Relaxed structures from a DFT study of the reaction Si-H + HF → Si-F + H2 of one molecule with one Si-H bond in hydrogenated amorphous silicon carbonitride (SiCN:H) with 21% H (modelled as Si46N32C26H28)

They can include metastable forms, forms that only their symmetry keeps from distorting, and reference structures, such as a clean host or a free molecule. Many lattices were held, and may come from another functional. Learned potentials proposed many of the starting structures, and made any amorphous part.

A cell of the film with the gas or its products, at a minimum along the reaction's path (26 C, 1 F, 29 H, 32 N and 46 Si atoms), relaxed in r2SCAN+rVV10:
134
Lattice="11.2932 -0.0652 0.0186 -0.0687 11.1147 0.2766 0.0202 0.2723 11.0325" pbc="T T T"
N 8.861 1.548 0.208
N 8.28 5.827 0.406
C 5.597 1.4 0.515
Si 1.517 2.76 0.474
N 2.723 10.988 0.543
Si 6.957 9.13 0.6
Si 9.939 2.857 0.789
C 4.596 4.485 0.81
C 5.28 9.818 0.757
Si 2.967 5.454 0.883
N 11.121 10.874 0.883
H 10.9 7.282 0.982
N 11.245 6.347 1.186
Si 4.338 8.233 1.16
H 9.23 8.944 1.188
C 8.574 9.83 1.239
C 6.024 7.34 1.381
N 0.148 2.342 1.494
Si 4.628 2.738 1.51
C 2.871 2.252 1.569
Si 5.763 0.043 1.837
Si 2.834 0.46 1.936
Si 5.658 5.407 1.911
Si 0.062 0.695 2.143
H 10.593 4.282 2.117
Si 8.387 5.366 2.09
C 9.587 3.926 2.262
N 7.004 4.395 2.294
H 2.544 2.763 2.485
N 3.52 8.338 2.711
C 2.306 5.741 2.805
Si 0.445 6.169 2.785
N 1.47 0.13 2.926
Si 8.591 10.61 2.971
N 8.058 6.846 3.063
C 4.225 11.125 3.174
N 6.989 11.075 3.179
C 9.956 0.744 3.31
C 5.091 2.768 3.342
H 0.03 4.874 3.289
Si 6.339 7.357 3.275
C 5.05 6.013 3.485
Si 9.798 2.622 3.625
Si 6.867 3.288 3.626
Si 3.481 6.89 3.668
H 1.877 3.182 3.917
Si 4.115 9.455 3.883
C 10.779 7.215 4.014
H -0.041 8.272 4.071
N 5.785 8.799 4.12
Si 4.587 1.211 4.305
N 8.209 2.52 4.255
Si 2.253 4.55 4.299
Si 8.934 7.589 4.348
Si 4.876 4.384 4.351
C 8.727 9.515 4.519
Si 6.829 10.047 4.828
N 6.398 4.23 4.943
Si 1.79 11.046 4.913
N 2.837 9.656 5.085
C 2.987 1.257 5.315
N 10.518 2.996 5.314
N 1.101 5.148 5.33
Si 9.746 10.963 5.316
C 5.875 0.342 5.369
H 2.553 2.24 5.463
N 3.614 4.483 5.458
N 3.434 7.16 5.459
Si 0.054 6.506 5.565
H 6.637 1.049 5.713
N 8.018 6.776 5.655
Si 8.858 2.608 5.855
Si 7.123 5.257 5.982
C 0.219 11.005 5.963
H 0.297 0.924 6.075
H 3.241 0.889 6.322
Si 2.563 8.445 6.289
H 7.061 9.384 6.278
N 8.93 0.869 6.364
Si 0.285 4.063 6.371
H 7.808 7.462 6.388
C 0.84 7.828 6.535
N 8.204 4.035 6.561
Si 3.941 5.883 6.557
H 5.313 11.079 6.553
H 6.091 8.981 6.734
H 0.054 8.555 6.768
H 0.365 10.384 6.852
N 5.744 5.756 7.007
C 10.701 5.468 7.077
F 5.224 8.696 7.179
Si 9.268 4.614 7.724
Si 0.817 6.522 7.842
N 1.215 3.586 7.927
H 7.109 7.768 8.008
Si 8.904 1.058 8.104
C 2.713 6.035 8.079
C 2.825 8.976 8.13
C 9.711 2.749 8.327
H 4.589 3.379 8.332
Si 6.686 6.406 8.301
H 3.765 9.487 8.347
H 2.025 9.717 8.271
H 6.525 0.922 8.556
N 8.252 5.621 8.672
Si 2.547 4.426 8.947
N 7.383 1.197 9.031
Si 0.04 3.085 9.12
H 4.412 0.439 9.189
H 9.109 2.858 9.231
N 4.215 3.794 9.191
H 10.511 10.624 9.156
Si 2.521 7.54 9.344
C 0.643 7.148 9.54
N 9.647 11.064 9.468
H 11.246 7.932 9.647
H 8.122 8.825 9.575
H 1.082 10.641 9.623
N 5.938 6.204 9.82
N 1.111 2.078 10.088
Si 5.451 4.555 10.203
Si 8.471 4.902 10.212
N 7.402 8.553 10.232
N 7.06 3.786 10.318
C 10.327 4.312 10.394
Si 1.262 0.407 10.521
H 4.349 7.019 10.504
Si 7.218 2.086 10.555
Si 4.472 0.351 10.67
Si 0.261 5.772 10.74
C 1.824 4.737 10.795
Si 6.981 7.063 10.917
C 3.425 7.387 10.999
Si 9.542 11.326 11.209

A cell of the film with the gas or its products, at a minimum along the reaction's path (26 C, 1 F, 29 H, 32 N and 46 Si atoms), relaxed in r2SCAN+rVV10:
134
Lattice="11.2932 -0.0652 0.0186 -0.0687 11.1147 0.2766 0.0202 0.2723 11.0325" pbc="T T T"
N 8.859 1.557 0.221
N 8.271 5.802 0.426
C 5.591 1.386 0.51
Si 1.506 2.748 0.474
N 2.712 10.977 0.536
Si 6.958 9.115 0.605
Si 9.936 2.859 0.799
C 4.591 4.467 0.822
C 5.277 9.804 0.751
Si 2.963 5.438 0.891
N 11.113 10.866 0.877
H 10.86 7.285 0.986
N 11.231 6.36 1.197
Si 4.343 8.217 1.16
H 9.225 8.955 1.199
C 8.564 9.836 1.255
C 6.027 7.327 1.394
N 0.142 2.331 1.497
Si 4.621 2.719 1.508
C 2.861 2.237 1.568
Si 5.754 0.032 1.831
Si 2.819 0.444 1.926
Si 5.661 5.385 1.918
Si 0.05 0.683 2.142
H 10.604 4.274 2.136
Si 8.39 5.353 2.108
C 9.596 3.92 2.279
N 7.007 4.381 2.318
H 2.535 2.748 2.485
N 3.512 8.319 2.705
C 2.286 5.732 2.807
Si 0.426 6.198 2.8
N 1.458 0.108 2.921
Si 8.567 10.613 2.99
N 8.062 6.838 3.077
C 4.21 11.111 3.159
N 6.967 11.074 3.188
C 9.949 0.737 3.323
C 5.083 2.753 3.335
H -0.021 4.928 3.334
Si 6.335 7.34 3.282
C 5.046 5.991 3.489
Si 9.793 2.616 3.643
Si 6.857 3.271 3.646
Si 3.48 6.87 3.659
H 1.809 3.185 3.912
Si 4.105 9.443 3.866
C 10.772 7.254 4.045
H 11.227 8.253 4.119
N 5.766 8.784 4.117
Si 4.569 1.201 4.287
N 8.207 2.521 4.278
Si 4.854 4.357 4.347
Si 2.217 4.544 4.295
Si 8.913 7.596 4.372
C 8.686 9.519 4.554
Si 6.789 10.034 4.851
Si 1.78 11.027 4.908
N 6.363 4.196 4.971
N 2.838 9.64 5.084
C 2.968 1.249 5.294
N 10.514 3.006 5.332
N 1.092 5.168 5.345
Si 9.729 10.962 5.335
C 5.838 0.339 5.362
H 2.516 2.227 5.416
N 3.583 4.455 5.444
N 3.446 7.134 5.454
Si 0.065 6.538 5.587
H 6.592 1.043 5.731
N 7.956 6.791 5.667
Si 8.855 2.619 5.88
H 0.29 0.934 6.037
Si 7.089 5.258 5.981
C 0.212 11 5.964
H 3.225 0.911 6.31
H 7.621 7.522 6.306
Si 2.594 8.416 6.278
H 6.904 9.3 6.293
N 8.925 0.873 6.376
Si 0.272 4.08 6.384
H 5.248 11.102 6.536
N 8.204 4.071 6.551
Si 3.912 5.838 6.552
C 0.869 7.851 6.57
H 0.093 8.59 6.794
H 0.371 10.419 6.879
N 5.704 5.75 7.011
C 10.699 5.5 7.094
H 6.507 9.708 7.333
Si 9.254 4.657 7.721
N 1.193 3.584 7.931
Si 0.824 6.533 7.863
H 6.915 7.798 8.006
Si 8.89 1.069 8.116
C 2.704 6.003 8.079
C 3.151 8.837 8.077
H 4.247 8.914 8.179
F 6.174 10.024 8.236
C 9.687 2.773 8.321
Si 6.643 6.397 8.312
H 2.782 9.852 8.293
H 4.571 3.307 8.373
H 6.632 0.618 8.701
N 8.228 5.651 8.681
N 7.378 1.232 9.03
Si 2.532 4.403 8.954
Si 0.016 3.088 9.126
H 4.394 0.434 9.184
H 9.065 2.892 9.211
N 4.198 3.772 9.205
H 10.484 10.598 9.157
Si 2.579 7.512 9.338
H 8.01 8.83 9.5
N 9.64 11.073 9.471
C 0.682 7.174 9.554
H 1.1 10.628 9.601
H 0.001 8.03 9.651
N 5.92 6.185 9.838
N 1.095 2.073 10.084
Si 5.44 4.534 10.213
Si 8.46 4.901 10.216
N 7.055 3.782 10.319
N 7.439 8.513 10.27
C 10.323 4.322 10.397
Si 1.253 0.396 10.509
H 4.367 6.986 10.531
Si 7.213 2.083 10.554
Si 4.463 0.338 10.661
C 1.815 4.73 10.804
Si 0.265 5.786 10.75
Si 9.598 0.216 10.936
Si 6.979 7.04 10.932
C 3.437 7.361 11.009

A cell of the film with the gas or its products, at a minimum along the reaction's path (26 C, 1 F, 29 H, 32 N and 46 Si atoms), relaxed in r2SCAN+rVV10:
134
Lattice="11.2932 -0.0652 0.0186 -0.0687 11.1147 0.2766 0.0202 0.2723 11.0325" pbc="T T T"
N 8.8 1.562 0.192
N 8.213 5.83 0.4
C 5.533 1.4 0.491
Si 1.449 2.76 0.458
N 2.66 10.992 0.517
Si 6.901 9.132 0.592
C 5.22 9.816 0.743
Si 9.877 2.87 0.773
C 4.535 4.476 0.809
Si 2.908 5.448 0.88
N 11.062 10.874 0.86
H 10.835 7.31 0.97
N 11.178 6.376 1.181
Si 4.288 8.229 1.15
H 9.168 8.958 1.193
C 8.51 9.843 1.239
C 5.969 7.338 1.379
N 0.081 2.34 1.475
Si 4.563 2.729 1.495
C 2.802 2.248 1.554
Si 5.703 0.049 1.823
Si 2.765 0.455 1.912
Si 5.608 5.398 1.902
Si 11.288 0.626 2.145
H 10.551 4.286 2.104
Si 8.336 5.372 2.084
C 9.542 3.935 2.252
N 6.956 4.395 2.297
H 2.477 2.758 2.471
N 3.463 8.331 2.696
C 2.233 5.744 2.793
Si 0.372 6.21 2.787
N 1.403 0.116 2.905
Si 8.502 10.624 2.979
N 8.012 6.855 3.054
C 4.156 11.124 3.146
N 6.912 11.103 3.175
C 9.895 0.748 3.305
C 5.031 2.76 3.319
H 11.214 4.874 3.334
Si 6.285 7.353 3.27
C 4.996 6 3.474
Si 9.744 2.631 3.62
Si 6.806 3.283 3.625
Si 3.432 6.88 3.645
H 1.749 3.198 3.896
Si 4.063 9.457 3.854
C 10.72 7.268 4.032
H 11.169 8.27 4.097
N 5.722 8.799 4.107
Si 4.519 1.207 4.279
N 8.161 2.541 4.258
Si 4.801 4.364 4.33
Si 2.164 4.555 4.28
Si 8.858 7.604 4.36
C 8.63 9.529 4.534
Si 6.742 10.02 4.897
Si 1.729 11.034 4.893
N 6.309 4.199 4.955
N 2.795 9.653 5.071
C 2.914 1.259 5.279
N 10.466 3.025 5.312
N 1.043 5.185 5.329
Si 9.676 10.969 5.314
C 5.798 0.356 5.355
H 2.461 2.238 5.397
N 3.529 4.462 5.426
N 3.403 7.141 5.437
Si 0.022 6.56 5.572
N 7.89 6.795 5.647
H 6.567 1.07 5.668
Si 8.81 2.636 5.86
C 0.159 11.011 5.946
H 0.236 0.948 6.013
Si 7.032 5.266 5.964
H 3.166 0.925 6.298
H 7.526 7.543 6.252
Si 2.56 8.425 6.26
N 8.879 0.891 6.354
Si 0.219 4.1 6.368
F 6.847 9.325 6.45
N 8.151 4.082 6.535
Si 3.862 5.843 6.535
C 0.837 7.869 6.554
H 5.249 11.127 6.559
H 0.07 8.615 6.765
H 0.314 10.437 6.866
N 5.644 5.743 6.997
C 10.648 5.524 7.078
Si 9.199 4.679 7.702
H 9.088 8.825 7.653
Si 0.778 6.553 7.848
N 1.138 3.599 7.914
H 9.381 8.178 7.891
H 6.79 7.828 8.009
Si 8.84 1.08 8.09
C 2.653 6.014 8.063
C 3.141 8.838 8.059
H 4.244 8.867 8.139
C 9.633 2.788 8.3
H 4.517 3.358 8.336
Si 6.572 6.419 8.292
H 2.809 9.864 8.28
H 6.464 0.923 8.54
N 8.168 5.676 8.657
Si 2.476 4.415 8.94
N 7.318 1.213 9.013
Si 11.254 3.037 9.124
H 10.417 10.601 9.136
H 4.355 0.425 9.17
H 9.008 2.909 9.187
N 4.142 3.782 9.19
Si 2.54 7.52 9.324
C 0.639 7.194 9.54
H 8.018 8.817 9.529
N 9.59 11.099 9.459
H 1.052 10.64 9.581
H 11.259 7.989 9.661
N 5.859 6.192 9.824
N 1.039 2.086 10.065
Si 5.383 4.545 10.2
Si 8.402 4.923 10.191
N 7.334 8.549 10.225
N 7 3.793 10.297
C 10.266 4.341 10.375
Si 1.199 0.409 10.49
Si 7.156 2.093 10.539
H 4.316 6.995 10.526
Si 4.413 0.348 10.653
Si 0.213 5.802 10.734
C 1.76 4.742 10.789
Si 9.547 0.223 10.922
Si 6.912 7.062 10.91
C 3.384 7.371 10.998

A cell of the film after the reaction, with the volatile product taken out (26 C, 1 F, 27 H, 32 N and 46 Si atoms), relaxed in r2SCAN+rVV10:
132
Lattice="11.2932 -0.0652 0.0186 -0.0687 11.1147 0.2766 0.0202 0.2723 11.0325" pbc="T T T"
N 8.801 1.559 0.19
N 8.214 5.829 0.399
C 5.534 1.401 0.493
Si 1.449 2.76 0.458
N 2.661 10.992 0.518
Si 6.901 9.132 0.592
C 5.22 9.817 0.743
Si 9.877 2.868 0.772
C 4.535 4.477 0.808
Si 2.908 5.449 0.879
N 11.062 10.873 0.857
H 10.833 7.307 0.97
Si 4.287 8.23 1.149
N 11.177 6.373 1.182
H 9.167 8.956 1.193
C 8.51 9.841 1.239
C 5.97 7.34 1.377
N 0.082 2.339 1.474
Si 4.564 2.731 1.496
C 2.803 2.249 1.554
Si 5.703 0.048 1.824
Si 2.766 0.456 1.913
Si 5.607 5.4 1.901
Si 11.287 0.625 2.143
H 10.549 4.285 2.102
Si 8.335 5.372 2.084
C 9.541 3.934 2.251
N 6.955 4.396 2.295
H 2.477 2.759 2.472
N 3.462 8.333 2.695
C 2.233 5.744 2.792
Si 0.372 6.207 2.787
N 1.403 0.117 2.904
Si 8.502 10.623 2.978
N 8.01 6.854 3.057
C 4.155 11.125 3.148
N 6.911 11.101 3.176
C 9.894 0.748 3.304
C 5.032 2.762 3.321
H 11.216 4.869 3.333
Si 6.284 7.355 3.269
C 4.994 6.003 3.472
Si 9.743 2.63 3.618
Si 6.807 3.286 3.624
Si 3.429 6.882 3.645
H 1.753 3.199 3.898
Si 4.062 9.457 3.856
C 10.721 7.264 4.031
H 11.172 8.266 4.098
N 5.721 8.798 4.112
Si 4.52 1.207 4.28
N 8.16 2.541 4.256
Si 4.803 4.368 4.33
Si 2.166 4.557 4.28
Si 8.86 7.605 4.36
C 8.631 9.528 4.533
Si 6.744 10.019 4.9
Si 1.728 11.037 4.892
N 6.314 4.208 4.951
N 2.791 9.653 5.071
C 2.914 1.26 5.279
N 10.466 3.024 5.309
N 1.043 5.185 5.33
Si 9.675 10.969 5.314
C 5.798 0.355 5.356
H 2.463 2.239 5.399
N 3.531 4.464 5.428
N 3.394 7.143 5.437
Si 0.017 6.556 5.573
H 6.567 1.068 5.67
N 7.902 6.799 5.654
Si 8.81 2.636 5.857
C 0.158 11.013 5.945
H 0.235 0.949 6.012
Si 7.037 5.27 5.964
H 3.166 0.923 6.298
H 7.538 7.549 6.257
Si 2.548 8.427 6.261
N 8.877 0.892 6.352
Si 0.22 4.096 6.366
N 8.151 4.08 6.536
Si 3.862 5.847 6.535
F 6.857 9.327 6.453
C 0.823 7.869 6.559
H 5.248 11.126 6.561
H 0.047 8.607 6.78
H 0.317 10.438 6.863
N 5.647 5.75 6.995
C 10.648 5.516 7.078
Si 9.199 4.674 7.704
Si 0.774 6.547 7.849
N 1.141 3.595 7.913
H 6.81 7.828 8.009
Si 8.839 1.074 8.088
C 2.652 6.015 8.063
C 3.133 8.839 8.058
H 4.236 8.867 8.134
C 9.634 2.781 8.302
H 4.518 3.358 8.335
Si 6.579 6.42 8.291
H 2.802 9.866 8.28
H 6.465 0.916 8.543
N 8.169 5.671 8.658
Si 2.477 4.415 8.939
N 7.319 1.207 9.015
Si 11.255 3.035 9.123
H 10.435 10.62 9.136
H 4.355 0.426 9.171
H 9.011 2.902 9.19
N 4.144 3.783 9.188
Si 2.535 7.521 9.324
C 0.634 7.19 9.539
H 8.01 8.826 9.521
N 9.587 11.086 9.454
H 1.054 10.64 9.581
H 11.248 7.982 9.654
N 5.861 6.193 9.823
N 1.041 2.085 10.065
Si 5.384 4.546 10.198
Si 8.402 4.921 10.192
N 7.337 8.549 10.224
N 7 3.792 10.298
C 10.266 4.338 10.375
Si 1.201 0.409 10.49
Si 7.157 2.091 10.539
H 4.314 6.996 10.524
Si 4.414 0.349 10.653
Si 0.212 5.799 10.734
C 1.76 4.741 10.788
Si 9.547 0.219 10.92
Si 6.914 7.062 10.908
C 3.383 7.373 10.998

A cell of the film with the gas or its products, at a minimum along the reaction's path (26 C, 1 F, 29 H, 32 N and 46 Si atoms), relaxed in r2SCAN+rVV10:
134
Lattice="11.2786 -0.0256 -0.1867 -0.0251 11.1966 0.0234 -0.1869 0.023 10.8884" pbc="T T T"
N 6.582 1.043 0.189
Si 1.912 2.664 0.22
H 0.152 6.131 0.222
Si 4.707 0.835 0.304
Si 3.664 5.746 0.264
Si 7.092 5.459 0.474
H 2.434 8.014 0.517
C 0.859 1.131 0.612
Si 0.466 4.722 0.586
C 3.472 7.688 0.697
H 1.551 0.317 0.898
Si 9.112 2.981 0.903
N 7.7 3.927 0.976
H 5.197 4.161 1.05
C 2.318 4.437 1.014
Si 6.981 8.343 1.025
N 7.688 9.954 0.998
C 5.279 5.267 1.111
N 10.454 4.027 1.394
N 7.821 6.843 1.403
H 10.558 10.369 1.38
Si 10.743 0.635 1.597
H 7.024 3.485 1.593
H 4.475 0.829 1.746
Si 7.503 0.237 1.852
C 8.975 1.391 1.939
N 5.791 8.522 2.248
H 2.575 1.312 2.34
Si 4.084 8.228 2.402
F 6.005 2.32 2.701
Si 2.654 3.944 2.783
Si 5.21 5.494 2.98
C 2.739 2.092 3.076
Si 10.504 4.511 3.053
Si 8.153 6.431 3.088
H 9.469 9.01 3.279
N 9.881 6.102 3.389
N 3.408 9.588 3.377
C -0.027 1.057 3.491
H 6.378 2.657 3.531
N 6.969 5.154 3.478
N 4.193 6.899 3.467
H 3.675 1.886 3.586
Si 9.585 1.79 3.691
C 1.012 4.18 3.74
N 4.101 4.37 3.681
C 6.769 10.794 3.664
Si 6.586 8.864 3.765
N 9.31 3.506 3.897
Si 1.193 2.287 4.054
C 10.066 9.015 4.203
Si 4.774 10.434 4.286
C 7.646 7.537 4.478
Si 10.783 10.755 4.511
Si 7.806 4.103 4.62
Si 10.618 7.221 4.556
H 6.995 2.861 4.671
Si 2.566 9.637 5.015
Si 4.334 7.424 5.114
C 5.407 8.922 5.118
C 9.429 0.721 5.201
H 4.915 2.545 5.178
N 0.928 6.866 5.158
Si 7.717 0.04 5.346
Si 1.212 5.163 5.279
H 5.883 1.16 5.385
H 10.563 3.783 5.435
Si 4.233 4.653 5.398
C 3.658 11.174 5.527
Si 8.832 8.439 5.576
N 5.202 6.032 5.699
C 0.983 10.428 5.668
N 1.355 2.135 5.759
Si 6.851 6.426 5.965
Si 2.071 0.645 6.092
N 6.631 1.138 6.077
C 4.805 3.104 6.112
C 11.13 4.437 6.115
N 2.738 5.043 6.109
C 2.982 8.166 6.121
N 9.814 7.086 6.177
C 7.896 4.925 6.34
H 3.824 2.758 6.462
C 7.931 9.772 6.516
Si 6.254 9.043 6.7
Si 9.716 5.404 6.817
Si 1.452 7.454 6.791
H 3.583 8.588 6.938
Si 9.798 1.028 7.024
Si 0.727 3.043 7.079
Si 5.92 2.186 7.266
N 6.706 7.494 7.332
Si 4.006 11.012 7.329
H 8.468 1.286 7.547
Si 0.645 10.261 7.547
N 5.108 9.78 7.694
N 10.778 2.204 7.77
N 0.68 8.598 7.828
N 10.283 10.73 7.799
C 2.201 0.188 7.926
Si 2.646 5.001 7.886
N 1.405 6.174 7.966
C 4.678 1.278 8.194
C 2.169 3.274 8.188
Si 8.698 10.041 8.202
Si 7.759 4.413 8.26
H -0.138 8.23 8.313
N 9.486 4.603 8.427
N 7.009 2.815 8.475
H 5.384 9.852 8.659
Si 2.996 1.717 8.754
H 4.375 6.383 8.93
H 1.16 6.541 8.882
H 5.167 0.768 9.019
Si 7.237 7.498 8.98
N 8.742 8.46 8.962
Si 10.229 3.175 9.101
H 1.631 3.57 9.099
H 3.487 8.569 9.108
H 6.013 5.712 9.232
N 7.645 11.093 9.223
H 4.561 4.653 9.32
C 3.835 5.48 9.253
C 7.085 5.699 9.476
Si 7.552 1.602 9.685
H 9.198 8.485 9.879
N 9.064 2.388 10.154
N 0.347 3.573 10.229
C 6.157 8.418 10.178
Si 4.305 8.744 10.327
H 0.377 0.902 10.463
N 3.197 1.862 10.496
Si 6.546 10.376 10.45
N 4.708 10.445 10.617

A cell of the film with the gas or its products, at a minimum along the reaction's path (26 C, 1 F, 29 H, 32 N and 46 Si atoms), relaxed in r2SCAN+rVV10:
134
Lattice="11.2786 -0.0256 -0.1867 -0.0251 11.1966 0.0234 -0.1869 0.023 10.8884" pbc="T T T"
N 6.56 1.063 0.149
Si 1.869 2.675 0.169
Si 3.619 5.754 0.208
H 0.109 6.141 0.18
Si 4.696 0.877 0.282
Si 7.051 5.456 0.423
Si 0.421 4.729 0.535
H 2.382 8.018 0.475
C 0.816 1.141 0.554
C 3.422 7.695 0.652
H 1.512 0.328 0.83
Si 9.072 2.977 0.862
N 7.648 3.918 0.951
H 5.161 4.17 0.99
C 2.275 4.441 0.963
Si 6.935 8.341 0.97
N 7.654 9.947 0.958
C 5.236 5.277 1.052
N 10.418 4.025 1.342
N 7.793 6.854 1.328
H 10.527 10.368 1.32
Si 10.715 0.633 1.548
H 4.536 0.992 1.738
H 7.073 3.606 1.732
Si 7.487 0.226 1.813
C 8.946 1.386 1.897
N 5.749 8.513 2.197
H 2.54 1.299 2.297
Si 4.038 8.236 2.356
Si 2.621 3.937 2.73
Si 5.168 5.508 2.919
C 2.707 2.083 3.027
Si 10.47 4.506 3
Si 8.127 6.463 3.018
H 9.445 8.999 3.227
N 9.848 6.102 3.325
N 3.376 9.599 3.334
C -0.053 1.043 3.442
N 6.931 5.209 3.392
N 4.133 6.897 3.41
H 3.644 1.88 3.538
Si 9.554 1.777 3.65
N 4.086 4.35 3.613
C 6.721 10.812 3.616
C 0.979 4.166 3.689
Si 6.543 8.877 3.707
N 9.275 3.507 3.836
Si 1.161 2.274 4.01
C 10.046 9 4.149
F 6.841 2.801 4.185
Si 4.744 10.451 4.257
C 7.616 7.563 4.412
Si 7.741 4.117 4.486
Si 10.587 7.209 4.5
Si 10.758 10.734 4.461
Si 2.535 9.633 4.972
N 0.891 6.844 5.109
Si 4.29 7.417 5.056
C 5.369 8.92 5.066
C 9.41 0.678 5.15
H 6.102 1.429 5.229
Si 1.18 5.142 5.231
Si 7.683 0.023 5.311
H 4.644 2.4 5.284
Si 4.214 4.623 5.334
H 10.548 3.763 5.356
Si 8.804 8.438 5.521
C 3.619 11.168 5.494
N 5.162 6.024 5.625
C 0.951 10.411 5.63
N 1.317 2.12 5.717
Si 6.803 6.44 5.893
N 2.711 5.021 6.049
Si 2.033 0.632 6.058
N 6.598 1.112 6.056
C 4.731 3.092 6.131
C 11.088 4.412 6.06
N 9.769 7.07 6.116
C 2.946 8.153 6.07
H 8.989 2.907 6.249
C 7.815 4.932 6.231
H 8.347 2.539 6.323
C 7.898 9.759 6.476
Si 6.216 9.036 6.649
H 3.786 2.908 6.653
Si 9.657 5.387 6.732
Si 1.421 7.43 6.737
H 3.548 8.571 6.889
Si 9.781 0.978 6.988
Si 0.686 3.02 7.04
Si 5.87 2.151 7.232
N 6.655 7.486 7.279
Si 3.972 10.999 7.291
Si 0.621 10.228 7.508
H 8.453 1.136 7.552
N 5.073 9.766 7.648
N 10.75 2.167 7.744
Si 2.611 4.981 7.827
N 0.657 8.566 7.783
N 10.266 10.685 7.768
C 2.164 0.165 7.892
N 1.363 6.143 7.902
C 2.132 3.254 8.148
H 11.115 8.175 8.08
C 4.638 1.251 8.176
Si 7.695 4.408 8.189
Si 8.664 10.028 8.166
N 9.423 4.58 8.334
N 6.971 2.802 8.423
H 5.356 9.792 8.614
Si 2.954 1.692 8.726
H 1.114 6.506 8.818
H 4.326 6.386 8.869
Si 7.182 7.492 8.929
N 8.69 8.444 8.92
H 5.117 0.724 8.995
Si 10.183 3.172 9.046
H 1.593 3.565 9.053
H 3.425 8.64 9.085
C 3.791 5.481 9.197
H 5.963 5.699 9.191
N 7.606 11.084 9.193
H 4.523 4.66 9.273
C 7.036 5.689 9.424
Si 7.517 1.601 9.639
H 9.15 8.455 9.835
N 9.017 2.403 10.111
C 6.1 8.428 10.127
N 0.3 3.589 10.171
Si 4.251 8.772 10.303
H 0.327 0.916 10.406
Si 6.506 10.381 10.418
N 3.161 1.864 10.467
N 4.673 10.465 10.642

A cell of the film after the reaction, with the volatile product taken out (26 C, 1 F, 27 H, 32 N and 46 Si atoms), relaxed in r2SCAN+rVV10:
132
Lattice="11.2786 -0.0256 -0.1867 -0.0251 11.1966 0.0234 -0.1869 0.023 10.8884" pbc="T T T"
N 6.569 1.043 0.144
Si 1.881 2.661 0.157
Si 3.618 5.742 0.204
H 0.126 6.126 0.179
Si 4.698 0.862 0.264
Si 7.052 5.439 0.409
Si 0.432 4.713 0.532
H 2.384 8.004 0.459
C 0.831 1.128 0.555
C 3.423 7.681 0.638
H 1.526 0.317 0.839
Si 9.081 2.967 0.854
N 7.652 3.902 0.935
N 7.657 9.929 0.939
H 5.159 4.151 0.974
C 2.288 4.421 0.962
C 5.237 5.257 1.044
Si 6.936 8.323 0.953
N 10.422 4.016 1.335
N 7.793 6.835 1.315
H 10.537 10.359 1.317
Si 10.719 0.625 1.54
H 4.532 0.978 1.719
H 7.071 3.58 1.707
Si 7.485 0.213 1.789
C 8.946 1.372 1.882
N 5.747 8.49 2.18
H 2.558 1.279 2.303
Si 4.036 8.215 2.341
Si 2.636 3.915 2.729
Si 5.177 5.482 2.916
C 2.713 2.065 3.034
Si 10.477 4.502 2.991
Si 8.131 6.445 3.006
H 9.434 9.002 3.224
N 9.853 6.098 3.312
N 3.373 9.581 3.317
C -0.061 1.046 3.436
N 6.94 5.189 3.388
N 4.125 6.868 3.393
Si 9.547 1.779 3.629
H 3.641 1.869 3.566
N 4.116 4.305 3.623
C 6.714 10.794 3.588
C 0.987 4.161 3.675
Si 6.541 8.857 3.69
N 9.281 3.501 3.82
Si 1.16 2.27 4.001
F 6.846 2.767 4.125
C 10.033 9.006 4.146
Si 4.741 10.438 4.234
C 7.618 7.543 4.4
Si 7.742 4.073 4.469
Si 10.578 7.207 4.492
Si 10.743 10.745 4.455
Si 4.287 7.408 5.037
C 5.365 8.907 5.044
Si 2.528 9.628 4.953
C 9.378 0.71 5.136
N 0.885 6.847 5.095
H 5.99 1.443 5.207
Si 1.183 5.143 5.212
Si 7.652 0.037 5.276
Si 4.233 4.619 5.329
H 10.538 3.749 5.362
Si 8.793 8.432 5.512
C 3.618 11.161 5.474
N 5.171 6.028 5.603
C 0.943 10.414 5.612
N 1.322 2.116 5.705
Si 6.819 6.399 5.875
Si 2.033 0.626 6.044
N 6.545 1.119 5.997
C 11.095 4.411 6.042
N 2.714 5.01 6.025
N 9.756 7.056 6.105
C 2.941 8.149 6.052
H 3.999 2.56 6.16
C 7.835 4.856 6.224
C 4.796 3.289 6.4
C 7.881 9.768 6.451
Si 6.215 9.014 6.626
Si 9.663 5.364 6.722
Si 1.41 7.438 6.72
H 3.545 8.565 6.87
Si 9.755 1.01 6.96
Si 0.689 3.022 7.021
Si 5.923 2.126 7.231
N 6.68 7.463 7.252
Si 3.974 10.983 7.272
H 4.425 3.708 7.35
H 8.427 1.251 7.488
Si 0.604 10.24 7.488
N 5.069 9.74 7.629
N 10.733 2.188 7.712
N 10.241 10.71 7.735
Si 2.602 4.98 7.808
N 0.634 8.575 7.759
C 2.164 0.163 7.875
N 1.362 6.151 7.884
C 4.649 1.234 8.149
C 2.125 3.253 8.138
H 11.097 8.177 8.059
Si 8.654 10.026 8.139
Si 7.712 4.378 8.185
N 9.435 4.584 8.341
N 6.996 2.775 8.437
H 5.358 9.779 8.593
Si 2.963 1.693 8.697
H 1.114 6.51 8.801
H 4.319 6.382 8.87
Si 7.191 7.476 8.908
N 8.692 8.443 8.896
H 5.105 0.7 8.979
Si 10.191 3.17 9.038
H 1.582 3.555 9.041
H 3.423 8.626 9.072
C 3.776 5.479 9.193
H 5.964 5.682 9.169
N 7.611 11.079 9.173
H 4.509 4.661 9.279
C 7.037 5.67 9.406
Si 7.535 1.585 9.645
H 9.147 8.468 9.814
N 9.038 2.386 10.108
C 6.105 8.411 10.106
N 0.308 3.573 10.169
Si 4.254 8.756 10.286
H 0.347 0.896 10.407
N 3.17 1.854 10.443
Si 6.511 10.364 10.398
N 4.68 10.45 10.623
